Relaxed point defects in In3AlP4 (P-43m)

Each is one defect in a periodic cell, named by the atoms that it adds and removes. Nearby atoms may have rearranged, and its site needn't be the most stable one. Unless it was free, the lattice is the bulk crystal's, which may come from another functional.

Zn in place of one In atom (Al6In17P24Zn, charge -1), relaxed in r2SCAN:
48
Lattice="-5.7932 -5.7932 5.7932 -5.7932 5.7932 5.7932 -5.7932 0 -11.5864" pbc="T T T"
P -7.174 -1.377 -10.198
In -8.646 0.034 -8.652
P -7.086 1.471 -7.254
P -10.194 -1.37 -7.171
Al -11.56 -5.757 -5.752
In -8.734 -2.925 -5.755
Al -5.822 0.036 -5.817
In -8.649 2.87 -5.819
Al -11.598 -0.032 -5.748
P -7.191 -1.37 -4.421
P -10.193 1.388 -4.412
P -4.417 1.389 -4.404
P -10.297 -4.32 -4.316
P -12.875 -1.466 -4.321
Zn -11.589 -2.894 -2.886
In -5.809 -2.892 -2.909
In -14.435 -0.044 -2.909
In -8.738 -0.043 -2.87
In -2.896 0.012 -2.889
In -11.586 2.894 -2.89
In -5.805 2.902 -2.888
P -10.299 -1.464 -1.457
P -15.985 -1.367 -1.358
P -4.414 -1.383 -1.38
P -12.98 1.389 -1.368
P -7.191 1.37 -1.382
P -10.208 4.417 -1.371
In -8.735 -2.872 -0.036
Al -11.577 -0.032 -0.029
Al -5.792 0.01 0.013
In -8.694 2.895 0.005
P -12.982 -1.37 1.394
P -7.184 -1.39 1.376
P -10.209 1.37 1.38
P -4.397 1.388 1.397
P -7.174 4.407 1.396
In -5.782 -2.891 2.901
In -14.53 0.035 2.872
In -8.691 -0.004 2.904
In -5.777 2.9 2.924
P -7.17 -4.405 4.419
P -10.198 -1.388 4.434
P -12.983 1.386 4.409
P -7.173 1.371 4.428
In -8.645 -2.871 5.842
Al -11.59 0.01 5.798
In -8.687 2.896 5.802
P -10.188 1.37 7.191

Zn in place of one In atom (Al6In17P24Zn, charge +1), relaxed in r2SCAN:
48
Lattice="-5.7932 -5.7932 5.7932 -5.7932 5.7932 5.7932 -5.7932 0 -11.5864" pbc="T T T"
In -8.608 0.111 -8.764
P -7.183 1.452 -7.152
P -10.271 4.416 -7.068
Al -11.429 -0.131 -5.855
In -8.762 -2.829 -5.819
Al -5.887 0.033 -5.768
In -8.728 2.865 -5.732
P -10.832 -3.777 -4.569
P -12.351 -2.009 -4.595
P -7.211 -1.406 -4.385
P -10.225 1.329 -4.381
P -4.47 1.393 -4.421
In -2.975 -0.056 -2.988
In -11.619 2.9 -2.951
In -5.793 -2.889 -2.884
In -8.728 -0.047 -2.852
In -5.799 2.91 -2.867
In -14.602 0.083 -2.672
Zn -11.617 -2.848 -2.443
P -4.402 -1.399 -1.372
P -7.189 1.371 -1.399
P -10.296 4.408 -1.359
P -10.248 -1.389 -1.325
P -12.952 1.406 -1.331
Al -5.771 0.025 -0.008
In -8.696 2.869 -0.012
In -8.728 -2.859 0.054
Al -11.558 0.016 0.054
P -1.373 -1.345 1.339
P -4.387 1.438 1.35
P -7.143 -1.369 1.366
P -13.02 -1.338 1.402
P -10.19 1.396 1.425
P -7.18 4.371 1.371
In -5.751 -2.904 2.833
In -8.645 0 2.901
In -5.796 2.874 2.914
In -14.338 -0.133 3.177
P -7.242 -4.435 4.205
P -4.299 -1.35 4.223
P -10.16 -1.379 4.416
P -7.115 1.304 4.458
P -12.933 1.436 4.508
Al -5.941 -5.654 5.733
In -8.62 -2.947 5.711
Al -11.554 -0.047 5.818
In -8.629 2.887 5.76
P -10.11 1.325 7.147

Zn in place of one In atom (Al6In17P24Zn, charge +3), relaxed in r2SCAN:
48
Lattice="-5.7932 -5.7932 5.7932 -5.7932 5.7932 5.7932 -5.7932 0 -11.5864" pbc="T T T"
In -8.623 0.094 -8.751
P -7.158 1.442 -7.181
P -10.297 4.423 -7.021
In -8.679 -2.8 -5.815
Al -11.365 -0.059 -5.847
Al -5.855 0.021 -5.778
In -8.679 2.877 -5.735
P -10.86 -3.741 -4.724
P -12.242 -2.09 -4.731
P -7.185 -1.377 -4.377
P -10.179 1.355 -4.375
P -4.462 1.395 -4.432
In -2.967 -0.052 -2.978
In -11.601 2.897 -2.948
In -5.772 2.891 -2.85
In -8.7 -0.023 -2.848
In -14.76 0.227 -2.575
Zn -11.597 -2.882 -2.469
P -10.281 -1.37 -1.373
P -4.404 -1.395 -1.378
P -7.182 1.382 -1.386
P -10.279 4.394 -1.359
P -12.941 1.397 -1.331
In -8.745 -2.895 0.019
Al -5.783 0.014 -0.023
Al -0.217 0.066 -0.041
In -8.697 2.86 0.006
Al -11.555 0.014 0.073
P -7.188 -1.353 1.338
P -12.977 -1.36 1.405
P -1.406 -1.374 1.375
P -10.181 1.386 1.431
P -4.422 1.418 1.38
P -7.183 4.379 1.376
In -5.801 -2.891 2.808
In -8.641 0.004 2.918
In -11.57 2.891 2.899
In -5.821 2.889 2.925
In -14.256 -0.224 3.216
P -7.254 -4.418 4.225
P -4.321 -1.36 4.223
P -10.162 -1.361 4.44
P -7.106 1.302 4.489
P -12.923 1.433 4.493
In -8.701 -2.969 5.746
Al -11.575 -0.035 5.83
In -8.649 2.89 5.759
P -10.152 1.358 7.143

Zn in place of one In atom (Al6In17P24Zn, charge +2, atomic moments summing to 0.5 μB), loosely relaxed in r2SCAN:
48
Lattice="-5.7932 -5.7932 5.7932 -5.7932 5.7932 5.7932 -5.7932 0 -11.5864" pbc="T T T"
In -8.616 0.105 -8.749
P -7.169 1.449 -7.161
P -10.291 4.42 -7.031
In -8.713 -2.798 -5.807
Al -11.392 -0.087 -5.849
Al -5.866 0.032 -5.769
In -8.703 2.871 -5.727
P -10.851 -3.75 -4.653
P -12.283 -2.065 -4.684
P -7.19 -1.386 -4.373
P -10.201 1.343 -4.369
P -4.461 1.393 -4.421
In -2.973 -0.054 -2.979
In -5.782 -2.894 -2.882
In -11.61 2.899 -2.94
In -5.776 2.896 -2.85
In -8.71 -0.033 -2.844
In -14.721 0.197 -2.591
Zn -11.596 -2.877 -2.457
P -4.403 -1.395 -1.368
P -7.183 1.377 -1.385
P -10.283 4.401 -1.353
P -10.266 -1.378 -1.349
P -12.947 1.406 -1.318
In -8.741 -2.874 0.038
Al -5.778 0.019 -0.006
Al -0.194 0.099 -0.041
In -8.693 2.865 0.006
Al -11.554 0.014 0.069
P -12.989 -1.359 1.408
P -7.171 -1.361 1.357
P -1.393 -1.36 1.371
P -10.186 1.392 1.433
P -4.412 1.426 1.381
P -7.18 4.377 1.384
In -5.786 -2.89 2.83
In -8.644 0.004 2.914
In -5.813 2.883 2.932
In -14.269 -0.204 3.215
P -7.254 -4.426 4.223
P -4.31 -1.355 4.228
P -10.16 -1.367 4.437
P -7.116 1.303 4.483
P -12.926 1.437 4.507
In -8.677 -2.967 5.738
Al -11.566 -0.039 5.833
In -8.64 2.893 5.768
P -10.142 1.353 7.151

Si in place of one P atom (Al6In18P23Si, charge +3), loosely relaxed in r2SCAN:
48
Lattice="-5.7932 -5.7932 5.7932 -5.7932 5.7932 5.7932 -5.7932 0 -11.5864" pbc="T T T"
P -7.148 -1.19 -10.063
Si -5.226 0.279 -9.461
P -7.396 1.454 -6.998
In -8.453 -2.611 -6.002
Al -5.855 0.174 -5.776
Al -11.624 0.006 -5.741
In -8.846 2.99 -5.689
P -12.919 -1.457 -4.382
P -7.104 -1.32 -4.379
P -10.257 1.387 -4.364
P -4.338 1.403 -4.443
In -14.432 -0.041 -2.938
In -8.725 -0.007 -2.904
In -2.858 0.022 -2.917
In -11.667 2.823 -2.901
In -11.704 -3.071 -2.805
P -10.398 4.803 -1.743
P -10.221 -1.451 -1.452
P -7.146 1.371 -1.467
P -4.37 -1.334 -1.41
P -13.008 1.344 -1.329
In -8.68 -2.821 0.009
Al -11.511 -0.009 -0.044
Al -5.785 0.002 -0.027
In -8.531 2.861 -0.001
P -12.881 -1.42 1.318
P -10.165 1.43 1.304
P -4.408 1.385 1.318
P -7.139 4.491 1.317
P -7.145 -1.352 1.381
In -5.821 2.852 2.78
In -11.49 -2.922 2.875
In -5.796 -2.92 2.854
In -8.65 0.042 2.885
In -11.489 2.928 2.856
In -3.04 0.101 3.008
In -13.953 -0.178 3.13
P -4.401 4.332 4.261
P -7.14 -4.402 4.404
P -10.163 -1.357 4.383
P -4.504 -1.407 4.45
P -7.143 1.423 4.42
P -12.826 1.518 4.487
Al -5.774 5.639 5.548
In -8.672 2.95 5.73
In -8.665 -2.881 5.779
Al -11.449 0.061 5.801
P -10.091 1.435 7.203

Si in place of one P atom (Al6In18P23Si, charge +2, atomic moments summing to 0.5 μB), loosely relaxed in r2SCAN:
48
Lattice="-5.7932 -5.7932 5.7932 -5.7932 5.7932 5.7932 -5.7932 0 -11.5864" pbc="T T T"
P -7.238 1.405 -7.204
P -10.278 -1.467 -7.065
In -8.497 -2.882 -5.85
Al -5.794 0.05 -5.843
Al -11.611 -0.02 -5.719
In -8.633 2.98 -5.714
Si -9.987 -4.8 -4.819
P -10.167 1.404 -4.456
P -4.408 1.401 -4.47
P -7.103 -1.357 -4.437
P -13.023 -1.396 -4.346
In -11.611 -3.1 -3.079
In -11.491 2.96 -2.974
In -8.663 -0.011 -2.941
In -3.013 -0.004 -2.917
In -5.737 2.848 -2.881
In -14.429 0.099 -2.785
P -10.176 -1.505 -1.551
P -10.171 4.497 -1.451
P -4.45 -1.407 -1.384
P -12.78 1.427 -1.432
P -7.184 1.382 -1.402
P -15.866 -0.717 -0.704
Al -11.47 -0.057 -0.101
In -8.696 2.922 -0.056
In -8.674 -2.875 -0.032
Al -5.839 -0.019 -0.012
Al -0.584 -0.004 0.014
P -10.152 1.363 1.324
P -12.796 -1.396 1.369
P -7.182 -1.391 1.4
P -4.426 1.352 1.394
P -7.221 4.456 1.394
P -1.592 -1.449 1.508
In -6.097 2.662 2.701
In -11.545 2.869 2.837
In -5.833 -2.923 2.924
In -14.255 -0.044 2.927
In -8.698 -0.013 2.899
In -3.037 -0.027 3.029
P -7.401 -4.313 4.367
P -10.253 -1.345 4.413
P -12.904 1.427 4.429
P -7.224 1.372 4.505
In -8.799 -2.804 5.834
Al -11.59 0.01 5.813
In -8.816 2.857 5.838
P -10.24 1.326 7.26

Si in place of one P atom (Al12In36P47Si, charge -1), relaxed in r2SCAN:
96
Lattice="5.7932 11.5864 5.7932 5.7932 5.7932 -11.5864 -5.7932 11.5864 -5.7932" pbc="T T T"
In 0 14.495 -14.482
In 2.87 17.419 -14.507
P 1.39 15.992 -12.963
In 2.91 8.69 -11.586
In 2.889 14.477 -11.594
Al -0.007 17.369 -11.598
In 2.892 20.275 -11.608
P 4.397 10.217 -10.193
P 1.377 12.969 -10.216
P -1.388 15.998 -10.206
P 4.408 15.99 -10.207
P 1.375 18.763 -10.216
P 4.402 21.791 -10.208
In 2.909 5.801 -8.688
In 5.818 8.67 -8.706
In -2.897 11.594 -8.677
In 2.885 11.59 -8.698
In -0.004 14.475 -8.703
In 5.786 14.473 -8.691
In 2.898 17.388 -8.702
In 5.793 20.276 -8.697
In 2.894 23.18 -8.695
P 4.401 7.185 -7.158
P 1.379 10.204 -7.181
P 7.158 10.221 -7.166
P -1.366 12.978 -7.186
P 4.401 12.966 -7.17
P 1.385 15.999 -7.197
P 7.173 15.991 -7.185
P 4.417 18.761 -7.178
P 1.382 21.792 -7.181
P 7.175 21.788 -7.183
P 4.412 24.551 -7.177
In -2.895 8.702 -5.793
In 2.883 8.683 -5.797
Al -0.013 11.576 -5.799
Al 5.781 11.58 -5.787
In -2.915 14.463 -5.77
In 2.887 14.485 -5.796
In 8.673 14.461 -5.795
Al 0.005 17.373 -5.805
Al 5.796 17.372 -5.796
In 2.902 20.279 -5.797
Al 5.795 23.167 -5.797
P 1.37 7.176 -4.417
P -1.378 10.2 -4.402
P 4.39 10.206 -4.408
Si -4.436 12.96 -4.436
P 1.37 12.97 -4.419
P 7.152 12.964 -4.408
P -1.374 16.013 -4.429
P 4.405 15.999 -4.411
P 10.171 15.97 -4.421
P 1.385 18.757 -4.436
P 7.174 18.761 -4.418
P 4.407 21.794 -4.413
In 0 2.897 -2.883
In -2.901 5.8 -2.901
In 2.887 5.797 -2.908
In -0.009 8.684 -2.905
In 5.79 8.691 -2.905
In 2.884 11.595 -2.894
In -0.023 14.482 -2.901
In 5.79 14.486 -2.891
In 2.89 17.386 -2.899
In -0.001 20.253 -2.914
In 5.792 20.272 -2.9
P 1.392 4.426 -1.397
P -1.382 7.173 -1.382
P 4.416 7.173 -1.392
P 1.378 10.198 -1.385
P -1.373 12.956 -1.373
P 4.409 12.968 -1.377
P 1.377 15.998 -1.391
P 7.173 16.001 -1.385
P -1.389 18.751 -1.39
P 4.409 18.758 -1.382
P 1.372 21.763 -1.415
Al -0.009 5.775 -0.007
In 2.895 8.68 -0.007
Al -0.005 11.58 -0.004
Al 5.79 11.578 0.003
In 2.889 14.484 -0.001
In 8.687 14.48 -0.002
Al -0.003 17.377 -0.002
Al 5.789 17.374 0.002
P 1.372 7.171 1.371
P 4.401 10.198 1.38
P 1.37 12.965 1.369
P 7.168 12.968 1.379
P 4.404 15.994 1.382
P 1.375 18.766 1.375
In 2.888 5.778 2.888
In 2.884 11.595 2.884
P 4.392 12.957 4.392
Al 5.768 11.55 5.769

Si in place of one P atom (Al12In36P47Si, charge +1, atomic moments summing to 1.1 μB), relaxed in r2SCAN:
96
Lattice="5.7932 11.5864 5.7932 5.7932 5.7932 -11.5864 -5.7932 11.5864 -5.7932" pbc="T T T"
In 0.003 14.494 -14.494
P 1.39 16.009 -12.976
Al 0.002 11.585 -11.588
In 2.909 14.494 -11.586
Al 0.013 17.379 -11.576
In 2.913 20.278 -11.566
P 4.417 10.194 -10.197
P 1.386 12.966 -10.208
P -1.38 15.993 -10.2
P 4.414 16.003 -10.198
P 1.385 18.765 -10.2
P 4.418 21.8 -10.191
In -0.001 8.692 -8.689
In 2.899 11.597 -8.676
In 0.018 14.498 -8.691
In 5.792 14.48 -8.688
In 2.907 17.392 -8.686
In 0.008 20.279 -8.683
In 5.8 20.28 -8.682
In 2.902 23.181 -8.683
In 5.796 8.723 -8.63
P 4.409 7.163 -7.163
P 1.389 10.2 -7.176
P -1.368 12.957 -7.18
P 4.421 12.965 -7.167
P 1.395 15.998 -7.175
P 7.172 15.999 -7.182
P 4.422 18.764 -7.17
P 1.389 21.793 -7.172
P 7.184 21.799 -7.173
P 4.423 24.565 -7.174
P 7.197 10.222 -7.148
In 2.9 2.898 -5.798
In -2.904 8.701 -5.792
In 2.898 8.703 -5.779
Al 0.013 11.585 -5.784
Al 5.792 11.591 -5.772
In -2.831 14.517 -5.794
In 2.905 14.487 -5.787
In 8.671 14.469 -5.805
Al 0.022 17.385 -5.796
Al 5.797 17.377 -5.791
In 2.908 20.282 -5.796
In 8.689 20.273 -5.795
P 1.382 7.17 -4.409
P -1.385 10.214 -4.407
P 4.413 10.204 -4.399
Si -4.438 12.936 -4.44
P 1.389 12.972 -4.411
P 7.174 12.971 -4.401
P -1.353 16.015 -4.391
P 4.417 16 -4.406
P 10.182 15.985 -4.421
P 1.396 18.765 -4.416
P 7.175 18.767 -4.412
P 4.414 21.797 -4.407
In -2.893 5.801 -2.896
In 2.912 5.802 -2.897
In 0.004 8.699 -2.887
In 2.901 11.599 -2.889
In -2.857 11.654 -2.862
In 0.023 14.485 -2.883
In 5.793 14.488 -2.888
In 2.904 17.388 -2.894
In 8.687 17.383 -2.905
In -0.011 20.261 -2.918
In 2.889 23.177 -2.903
P 1.39 4.399 -1.376
P -1.373 7.173 -1.376
P 4.421 7.171 -1.375
P 1.39 10.21 -1.382
P 4.419 12.97 -1.375
P 1.397 16.007 -1.377
P 7.181 16.003 -1.383
P -1.374 18.76 -1.377
P 4.415 18.772 -1.375
P 1.375 21.778 -1.408
P -1.34 12.975 -1.343
Al 0.007 5.79 0.007
In 2.9 8.686 -0.004
Al 0.023 11.581 0.022
Al 5.797 11.583 0.001
In 2.907 14.488 0.004
Al 0.008 17.378 0.006
Al 5.793 17.378 -0.001
P 1.383 7.178 1.38
P 4.406 10.205 1.376
P 1.38 12.983 1.377
P 7.176 12.974 1.377
P 4.416 16.006 1.388
P 1.386 18.769 1.383
In 2.898 5.807 2.897
In 2.871 11.586 2.869
In 5.793 14.478 2.892
P 4.368 12.973 4.365
Al 5.717 11.558 5.713

Si in place of one P atom (Al12In36P47Si, atomic moments summing to 0.5 μB), relaxed in r2SCAN:
96
Lattice="5.7932 11.5864 5.7932 5.7932 5.7932 -11.5864 -5.7932 11.5864 -5.7932" pbc="T T T"
Si 1.365 18.7 -16.009
In 0.01 14.478 -14.479
P 1.404 15.973 -12.96
In 2.9 14.47 -11.576
Al 0.022 17.363 -11.597
In 2.909 20.258 -11.595
P 4.405 10.217 -10.211
P 1.376 12.953 -10.193
P -1.376 15.986 -10.206
P 4.416 15.981 -10.196
P 1.389 18.75 -10.208
P 4.412 21.78 -10.205
In 2.914 5.79 -8.697
In 5.845 8.746 -8.716
In -2.898 11.579 -8.681
In 2.898 11.585 -8.68
In -0.004 14.477 -8.68
In 5.8 14.468 -8.683
In 2.906 17.373 -8.691
In 0.012 20.261 -8.688
In 5.796 20.266 -8.691
In 2.903 23.164 -8.691
P 4.45 7.172 -7.198
P 1.389 10.193 -7.174
P 7.191 10.223 -7.153
P 4.42 12.956 -7.167
P 1.391 15.984 -7.176
P 7.182 15.983 -7.176
P 4.422 18.749 -7.172
P 1.391 21.778 -7.175
P 7.181 21.782 -7.18
P 4.42 24.539 -7.174
P -1.397 12.96 -7.144
In -2.883 8.681 -5.791
In 2.921 8.682 -5.806
Al 0.005 11.564 -5.779
Al 5.796 11.578 -5.778
In -2.891 14.54 -5.761
In 2.903 14.471 -5.786
In 8.68 14.453 -5.793
Al 0.025 17.372 -5.793
Al 5.803 17.362 -5.792
In 2.913 20.271 -5.793
In 8.701 20.266 -5.797
Al 5.797 23.155 -5.792
In 2.905 26.053 -5.794
P 1.405 7.158 -4.419
P -1.357 10.173 -4.398
P 4.417 10.19 -4.403
P 1.387 12.957 -4.406
P 7.168 12.956 -4.4
P -1.353 16.014 -4.393
P 4.418 15.986 -4.408
P 10.182 15.958 -4.415
P 1.403 18.748 -4.421
P 7.183 18.753 -4.416
P 4.418 21.783 -4.4
In 0.007 2.883 -2.888
In -2.893 5.79 -2.897
In 2.918 5.792 -2.9
In 0.022 8.669 -2.895
In -2.874 11.596 -2.903
In 2.904 11.579 -2.888
In 0.005 14.465 -2.881
In 5.801 14.478 -2.887
In -2.886 17.386 -2.885
In 2.907 17.372 -2.891
In 0.007 20.243 -2.911
In 5.801 20.26 -2.892
P 1.385 4.42 -1.389
P -1.378 7.169 -1.382
P 4.427 7.159 -1.374
P 1.398 10.187 -1.378
P -1.353 12.943 -1.359
P 4.424 12.957 -1.374
P 1.393 15.988 -1.382
P 7.195 15.991 -1.384
P 4.426 18.743 -1.375
P -1.369 18.753 -1.374
P 1.388 21.748 -1.412
Al 0.001 5.794 -0.001
In 2.911 8.674 0.005
Al 0.014 11.564 0.01
Al 5.802 11.568 0.005
In 2.906 14.474 0.004
Al 0.008 17.364 0.004
Al 5.808 17.359 0.004
P 1.388 7.165 1.384
P 4.418 10.19 1.386
P 1.382 12.96 1.376
P 7.18 12.96 1.383
P 4.419 15.988 1.388
P 1.386 18.754 1.379
In 2.888 11.577 2.884
P 4.394 12.952 4.387
Al 5.756 11.524 5.743

Hg in place of one In atom (Al6HgIn17P24, charge -1), relaxed in r2SCAN:
48
Lattice="-5.7932 -5.7932 5.7932 -5.7932 5.7932 5.7932 -5.7932 0 -11.5864" pbc="T T T"
In -8.667 0.003 -8.664
P -10.203 -1.383 -7.171
P -7.16 1.373 -7.172
In -8.707 -2.926 -5.782
Al -5.819 -0.004 -5.788
In -8.667 2.868 -5.809
P -10.211 -4.423 -4.418
P -7.191 -1.394 -4.399
P -10.201 1.385 -4.408
P -4.409 1.378 -4.409
Hg -11.579 -2.891 -2.902
In -5.807 -2.894 -2.885
In -14.458 -0.014 -2.918
In -8.71 -0.013 -2.877
In -2.896 -0.001 -2.897
In -11.582 2.894 -2.898
P -15.978 -1.392 -1.393
P -10.211 -1.372 -1.37
P -4.413 -1.38 -1.376
P -12.965 1.384 -1.386
P -7.169 1.388 -1.385
P -10.205 4.411 -1.377
In -8.71 -2.876 -0.011
Al -17.353 -0.005 -0.003
Al -11.571 0.002 -0.002
Al -5.789 0.01 0.01
In -8.691 2.894 -0.003
P -12.966 -1.385 1.378
P -7.173 -1.383 1.388
P -10.205 1.396 1.399
P -4.389 1.382 1.383
P -7.172 4.41 1.379
In -11.585 -2.892 2.889
In -5.79 -2.893 2.905
In -14.5 0.002 2.871
In -8.688 0.003 2.899
In -5.774 2.9 2.885
P -7.174 -4.417 4.409
P -10.206 -1.381 4.41
P -12.986 1.382 4.411
P -7.17 1.398 4.396
In -8.666 -2.877 5.803
Al -11.589 0.011 5.789
Al -5.806 0.003 5.797
In -8.687 2.895 5.796
P -7.165 -1.373 7.162
P -10.206 1.388 7.18
P -7.171 4.41 7.172

Hg in place of one In atom (Al6HgIn17P24, charge +1), relaxed in r2SCAN:
48
Lattice="-5.7932 -5.7932 5.7932 -5.7932 5.7932 5.7932 -5.7932 0 -11.5864" pbc="T T T"
In -8.627 -0.001 -8.697
P -7.102 1.351 -7.136
In -8.738 -2.893 -5.798
In -8.636 2.899 -5.791
Al -5.781 -0.042 -5.74
P -12.889 -1.33 -4.454
P -10.271 -4.442 -4.446
P -7.211 -1.404 -4.392
P -10.185 1.401 -4.424
P -4.418 1.375 -4.384
Hg -11.583 -2.906 -2.902
In -5.809 -2.903 -2.87
In -14.441 -0.007 -2.899
In -8.728 -0.009 -2.898
In -2.893 -0.007 -2.897
In -11.583 2.895 -2.897
In -5.794 2.897 -2.873
P -15.956 -1.404 -1.402
P -4.416 -1.377 -1.38
P -12.984 1.403 -1.37
P -7.186 1.368 -1.375
P -10.209 4.394 -1.359
P -10.285 -1.334 -1.339
In -8.739 -2.905 -0.001
Al -5.784 -0.002 0.006
In -8.678 2.884 0.01
Al -11.622 0.058 0.054
P -12.971 -1.364 1.417
P -7.188 -1.382 1.369
P -10.201 1.404 1.411
P -4.375 1.386 1.381
P -7.168 4.409 1.382
In -5.783 -2.897 2.874
In -14.54 -0.002 2.904
In -8.687 -0.002 2.897
In -5.769 2.892 2.869
P -7.159 -4.418 4.387
P -10.192 -1.376 4.426
P -4.408 -1.364 4.381
P -12.999 1.387 4.413
P -7.174 1.405 4.382
Al -5.759 0.059 5.74
Al -5.796 5.75 5.741
In -8.638 -2.905 5.791
Al -11.595 -0.002 5.794
In -8.7 2.885 5.781
P -10.191 1.37 7.166
P -7.166 4.395 7.154

Hg in place of one In atom (Al6HgIn17P24, charge +3, atomic moments summing to 1 μB), loosely relaxed in r2SCAN:
48
Lattice="-5.7932 -5.7932 5.7932 -5.7932 5.7932 5.7932 -5.7932 0 -11.5864" pbc="T T T"
P -7.315 1.299 -7.105
P -10.289 4.402 -7.064
Al -11.402 -0.069 -5.875
In -8.673 -2.79 -5.826
Al -5.848 -0.006 -5.765
In -8.739 2.889 -5.709
P -10.86 -3.753 -4.774
P -12.302 -2.076 -4.777
P -7.177 -1.406 -4.362
P -10.218 1.326 -4.361
P -4.471 1.393 -4.437
In -2.997 -0.075 -3.006
In -5.77 -2.887 -2.851
In -8.629 0.029 -2.88
In -11.612 2.9 -2.941
In -14.724 0.197 -2.603
Hg -11.633 -2.795 -2.26
P -4.398 -1.39 -1.362
P -7.154 1.412 -1.383
P -10.276 4.394 -1.368
P -12.946 1.404 -1.338
P -10.12 -1.23 -1.237
Al -0.204 0.065 -0.096
Al -5.776 0.022 -0.023
In -8.693 2.867 0.003
In -8.69 -2.901 0.069
Al -11.57 0.079 0.105
P -12.989 -1.355 1.392
P -7.154 -1.346 1.36
P -4.425 1.424 1.361
P -7.183 4.38 1.37
P -10.177 1.419 1.456
In -5.797 -2.922 2.798
In -2.873 0.047 2.764
In -11.559 -2.879 2.923
In -8.644 0.006 2.91
In -5.823 2.883 2.908
In -14.258 -0.209 3.213
P -7.268 -4.447 4.187
P -4.341 -1.396 4.23
P -10.156 -1.366 4.418
P -7.111 1.31 4.462
P -12.916 1.425 4.507
In -8.689 -2.99 5.688
In -8.64 2.883 5.748
Al -11.554 -0.053 5.828
P -10.132 1.346 7.133
P -7.18 4.413 7.141

Hg in place of one In atom (Al6HgIn17P24, atomic moments summing to 0.6 μB), relaxed in r2SCAN:
48
Lattice="-5.7932 -5.7932 5.7932 -5.7932 5.7932 5.7932 -5.7932 0 -11.5864" pbc="T T T"
In -8.644 -0.001 -8.682
P -7.131 1.356 -7.143
In -8.726 -2.909 -5.786
Al -5.8 -0.032 -5.754
In -8.65 2.883 -5.794
P -10.241 -4.439 -4.431
P -7.205 -1.405 -4.388
P -12.916 -1.348 -4.436
P -10.194 1.393 -4.413
P -4.42 1.372 -4.386
Hg -11.583 -2.916 -2.898
In -5.811 -2.902 -2.872
In -14.45 -0.012 -2.902
In -8.726 -0.015 -2.886
In -2.896 -0.01 -2.891
In -11.585 2.892 -2.893
In -5.797 2.893 -2.877
P -15.965 -1.406 -1.397
P -4.417 -1.384 -1.374
P -12.979 1.394 -1.373
P -7.187 1.37 -1.374
P -10.21 4.397 -1.363
P -10.258 -1.351 -1.345
In -8.732 -2.9 -0.001
Al -11.607 0.031 0.038
Al -5.79 0 0.01
In -8.687 2.887 0.01
P -12.971 -1.378 1.408
P -7.187 -1.388 1.377
P -10.205 1.395 1.41
P -4.381 1.379 1.383
P -7.17 4.404 1.387
In -5.787 -2.899 2.888
In -14.524 -0.002 2.897
In -8.69 -0.005 2.902
In -5.771 2.89 2.88
P -7.164 -4.422 4.399
P -10.196 -1.385 4.427
P -4.408 -1.376 4.396
P -12.994 1.38 4.418
P -7.174 1.397 4.391
In -8.646 -2.898 5.802
Al -11.594 -0.001 5.797
Al -5.778 0.032 5.766
In -8.693 2.887 5.791
Al -5.78 5.762 5.765
P -10.197 1.373 7.175
P -7.167 4.397 7.164

Hg in place of one In atom (Al6HgIn17P24, charge +2, atomic moments summing to 1.6 μB), relaxed in r2SCAN:
48
Lattice="-5.7932 -5.7932 5.7932 -5.7932 5.7932 5.7932 -5.7932 0 -11.5864" pbc="T T T"
P -10.196 4.404 -7.173
P -7.169 1.373 -7.149
In -8.689 -2.887 -5.816
Al -11.552 0.023 -5.82
Al -5.769 -0.01 -5.767
In -8.685 2.908 -5.774
P -10.211 -4.419 -4.437
P -7.185 -1.391 -4.411
P -10.195 1.382 -4.4
P -4.417 1.392 -4.389
Hg -11.574 -2.891 -2.898
In -5.786 -2.894 -2.886
In -14.478 -0.014 -2.892
In -8.689 -0.013 -2.9
In -2.895 -0.013 -2.898
In -11.581 2.899 -2.897
In -5.803 2.891 -2.875
P -4.407 -1.376 -1.379
P -12.971 1.384 -1.395
P -7.188 1.37 -1.373
P -10.208 4.406 -1.369
P -10.23 -1.373 -1.338
In -8.688 -2.919 0.018
Al -11.618 0.031 0.031
Al -5.788 -0.002 -0.005
In -8.682 2.892 0.011
P -12.98 -1.367 1.406
P -7.172 -1.375 1.377
P -10.2 1.39 1.39
P -4.414 1.387 1.377
P -7.172 4.414 1.385
In -5.775 -2.904 2.872
In -14.505 0.014 2.939
In -8.689 -0.007 2.895
In -2.87 0.013 2.854
In -5.794 2.895 2.886
P -7.164 -4.401 4.389
P -10.205 -1.374 4.417
P -4.396 -1.368 4.389
P -12.961 1.389 4.417
P -7.173 1.384 4.405
In -8.69 -2.921 5.771
Al -11.589 -0.003 5.8
In -8.691 2.89 5.78
Al -5.816 5.781 5.769
P -7.153 -1.378 7.136
P -10.187 1.368 7.164
P -7.168 4.402 7.165

Fe in place of one Al atom (Al5FeIn18P24, charge -1, atomic moments summing to 3.5 μB), relaxed in r2SCAN:
48
Lattice="-5.7932 -5.7932 5.7932 -5.7932 5.7932 5.7932 -5.7932 0 -11.5864" pbc="T T T"
P -7.164 1.373 -7.2
P -10.222 4.414 -7.156
In -8.701 -2.898 -5.771
Al -5.786 0.006 -5.809
In -8.698 2.891 -5.841
P -10.218 -4.402 -4.426
P -7.165 -1.367 -4.414
P -10.205 1.397 -4.408
P -4.412 1.388 -4.411
In -11.558 -2.896 -2.909
In -5.791 -2.882 -2.893
In -8.695 0.004 -2.903
In -2.875 0.032 -2.879
In -11.633 2.896 -2.904
P -10.206 -1.365 -1.369
P -4.391 -1.384 -1.383
P -12.986 1.372 -1.37
P -7.176 1.391 -1.389
P -10.207 4.406 -1.401
In -8.691 -2.892 -0.002
Al -11.6 0.006 0.013
Al -5.781 0.005 -0.012
In -8.69 2.909 -0.004
P -12.99 -1.386 1.379
P -7.176 -1.366 1.368
P -10.202 1.393 1.386
P -4.394 1.373 1.37
P -7.177 4.404 1.4
In -11.59 -2.881 2.889
In -5.82 -2.895 2.905
In -14.505 0.03 2.875
In -8.688 0.003 2.9
In -2.882 -0.039 2.879
In -5.746 2.897 2.903
P -7.16 -4.401 4.424
P -10.217 -1.367 4.414
P -4.417 -1.381 4.415
P -12.971 1.388 4.409
P -7.178 1.398 4.406
Fe -5.796 -5.786 5.794
In -8.679 -2.899 5.766
Al -11.6 0.005 5.808
Al -5.796 0.009 5.793
In -8.686 2.891 5.836
P -7.173 -1.382 7.172
P -10.218 1.372 7.196
P -7.161 4.409 7.156
In -8.706 -0.037 8.704
